Relaxed crystal structures

Li2Au5Al (Pbam), relaxed in r2SCAN:
{"group": "Pbam", "cell": {"a": 5.564, "b": 10.957, "c": 4.157}, "sites": [["Li", "4g", 0.188, 0.138, 0], ["Au", "2b", 0, 0, 0.5], ["Au", "4g", 0.1943, 0.3939, 0], ["Au", "4h", 0.0631, 0.7404, 0.5], ["Al", "2d", 0, 0.5, 0.5]]}

Li2Pt5Al (Pbam), relaxed in r2SCAN:
{"group": "Pbam", "cell": {"a": 5.347, "b": 10.656, "c": 3.922}, "sites": [["Li", "4g", 0.2053, 0.1366, 0], ["Pt", "2b", 0, 0, 0.5], ["Pt", "4g", 0.211, 0.3896, 0], ["Pt", "4h", 0.0386, 0.7423, 0.5], ["Al", "2d", 0, 0.5, 0.5]]}

Li3Pt6Al (Cmmm), relaxed in r2SCAN:
{"group": "Cmmm", "cell": {"a": 3.879, "b": 18.274, "c": 3.934}, "sites": [["Al", "2a", 0, 0, 0], ["Li", "2c", 0.5, 0, 0.5], ["Li", "4i", 0, 0.1971, 0], ["Pt", "4i", 0, 0.4069, 0], ["Pt", "4j", 0, 0.0934, 0.5], ["Pt", "4j", 0, 0.2984, 0.5]]}

Li2Pt5Al (Immm), relaxed in r2SCAN:
{"group": "Immm", "cell": {"a": 5.505, "b": 5.548, "c": 7.394}, "sites": [["Li", "2a", 0, 0, 0], ["Li", "2b", 0, 0.5, 0.5], ["Pt", "2c", 0.5, 0.5, 0], ["Pt", "8k", 0.25, 0.25, 0.25], ["Al", "2d", 0.5, 0, 0.5]]}

LiPt2Al (P4/mmm), relaxed in r2SCAN:
{"group": "P4/mmm", "cell": {"a": 4.069, "c": 9.685}, "sites": [["Li", "1a", 0, 0, 0], ["Li", "2h", 0.5, 0.5, 0.3368], ["Pt", "2e", 0, 0.5, 0.5], ["Pt", "4i", 0, 0.5, 0.1665], ["Al", "1c", 0.5, 0.5, 0], ["Al", "2g", 0, 0, 0.3303]]}

LiPt2Al (P21), relaxed in r2SCAN:
{"group": "P2_1", "cell": {"a": 4.813, "b": 4.84, "c": 4.786, "beta": 90.94}, "sites": [["Pt", "2a", 0.1392, 0.145, 0.8971], ["Pt", "2a", 0.3503, 0.8549, 0.3938], ["Al", "2a", 0.8384, 0.8453, 0.5958], ["Li", "2a", 0.6527, 0.1547, 0.0962]]}
